Relaxed crystal structures

ThU3Re8 (Cm), relaxed in r2SCAN:
{"group": "Cm", "cell": {"a": 8.736, "b": 5.83, "c": 8.796, "beta": 86.94}, "sites": [["Th", "2a", 0, 0, 0], ["U", "2a", -0.0031, 0, 0.3707], ["U", "2a", 0.3363, 0, 0.5016], ["U", "2a", 0.3415, 0, 0.8616], ["Re", "2a", 0.4863, 0, 0.187], ["Re", "2a", 0.6621, 0, 0.9338], ["Re", "2a", 0.6669, 0, 0.4346], ["Re", "2a", 0.8442, 0, 0.6818], ["Re", "4b", 0.0878, 0.2466, 0.6807], ["Re", "4b", 0.2444, 0.2462, 0.1903]]}

ThUSb2 (P4/mmm), relaxed in r2SCAN:
{"group": "P4/mmm", "cell": {"a": 4.506, "c": 6.368}, "sites": [["Th", "1a", 0, 0, 0], ["U", "1d", 0.5, 0.5, 0.5], ["Sb", "1c", 0.5, 0.5, 0], ["Sb", "1b", 0, 0, 0.5]]}

ThUNi2Sn2 (P-4m2), relaxed in r2SCAN:
{"group": "P-4m2", "cell": {"a": 4.586, "c": 6.489}, "sites": [["Th", "1a", 0, 0, 0], ["U", "1c", 0.5, 0.5, 0.5], ["Sn", "1b", 0.5, 0.5, 0], ["Sn", "1d", 0, 0, 0.5], ["Ni", "2g", 0, 0.5, 0.259]]}

ThUTe2 (P4/mmm), relaxed in r2SCAN:
{"group": "P4/mmm", "cell": {"a": 4.465, "c": 6.317}, "sites": [["Th", "1a", 0, 0, 0], ["U", "1d", 0.5, 0.5, 0.5], ["Te", "1c", 0.5, 0.5, 0], ["Te", "1b", 0, 0, 0.5]]}

LaUTe2 (P4/mmm), relaxed in r2SCAN:
{"group": "P4/mmm", "cell": {"a": 4.537, "c": 6.387}, "sites": [["La", "1a", 0, 0, 0], ["U", "1d", 0.5, 0.5, 0.5], ["Te", "1c", 0.5, 0.5, 0], ["Te", "1b", 0, 0, 0.5]]}

ThUAl4 (F-43m), relaxed in r2SCAN:
{"group": "F-43m", "cell": {"a": 7.922}, "sites": [["Th", "4a", 0, 0, 0], ["U", "4c", 0.25, 0.25, 0.25], ["Al", "16e", 0.6245, 0.6245, 0.6245]]}

ThU3Al8 (R3m), relaxed in r2SCAN:
{"group": "R3m", "cell": {"a": 5.553, "c": 27.21}, "sites": [["Th", "3a", 0, 0, 0], ["U", "3a", 0, 0, 0.127], ["U", "3a", 0, 0, 0.5], ["U", "3a", 0, 0, 0.6236], ["Al", "3a", 0, 0, 0.3124], ["Al", "3a", 0, 0, 0.8128], ["Al", "9b", 0.5001, 0.4999, 0.0635], ["Al", "9b", 0.5005, 0.4995, 0.5619]]}

ThUGaAl3 (R3m), relaxed in PBE:
{"group": "R3m", "cell": {"a": 5.575, "c": 13.681}, "sites": [["Th", "3a", 0, 0, 0], ["U", "3a", 0, 0, 0.2437], ["Ga", "3a", 0, 0, 0.6212], ["Al", "9b", 0.4994, 0.5006, 0.122]]}

ThUAl4 (F-43m), relaxed in PBE:
{"group": "F-43m", "cell": {"a": 7.899}, "sites": [["Th", "4a", 0, 0, 0], ["U", "4c", 0.25, 0.25, 0.25], ["Al", "16e", 0.6245, 0.6245, 0.6245]]}

ThUAl6 (Fm-3m), relaxed in PBE:
{"group": "Fm-3m", "cell": {"a": 8.707}, "sites": [["Th", "4a", 0, 0, 0], ["U", "4b", 0.5, 0.5, 0.5], ["Al", "24d", 0, 0.25, 0.25]]}

ThUGa6 (Fm-3m), relaxed in PBE:
{"group": "Fm-3m", "cell": {"a": 8.705}, "sites": [["Th", "4a", 0, 0, 0], ["U", "4b", 0.5, 0.5, 0.5], ["Ga", "24d", 0, 0.25, 0.25]]}

ThUAl6 (P-6m2), relaxed in PBE:
{"group": "P-6m2", "cell": {"a": 6.384, "c": 4.626}, "sites": [["Th", "1a", 0, 0, 0], ["U", "1d", "1/3", "2/3", 0.5], ["Al", "3j", 0.5184, 0.4816, 0], ["Al", "3k", 0.8101, 0.1899, 0.5]]}

ThUGa3Al3 (P-6m2), relaxed in r2SCAN:
{"group": "P-6m2", "cell": {"a": 6.421, "c": 4.54}, "sites": [["Th", "1a", 0, 0, 0], ["U", "1d", "1/3", "2/3", 0.5], ["Al", "3j", 0.5236, 0.4764, 0], ["Ga", "3k", 0.8072, 0.1928, 0.5]]}
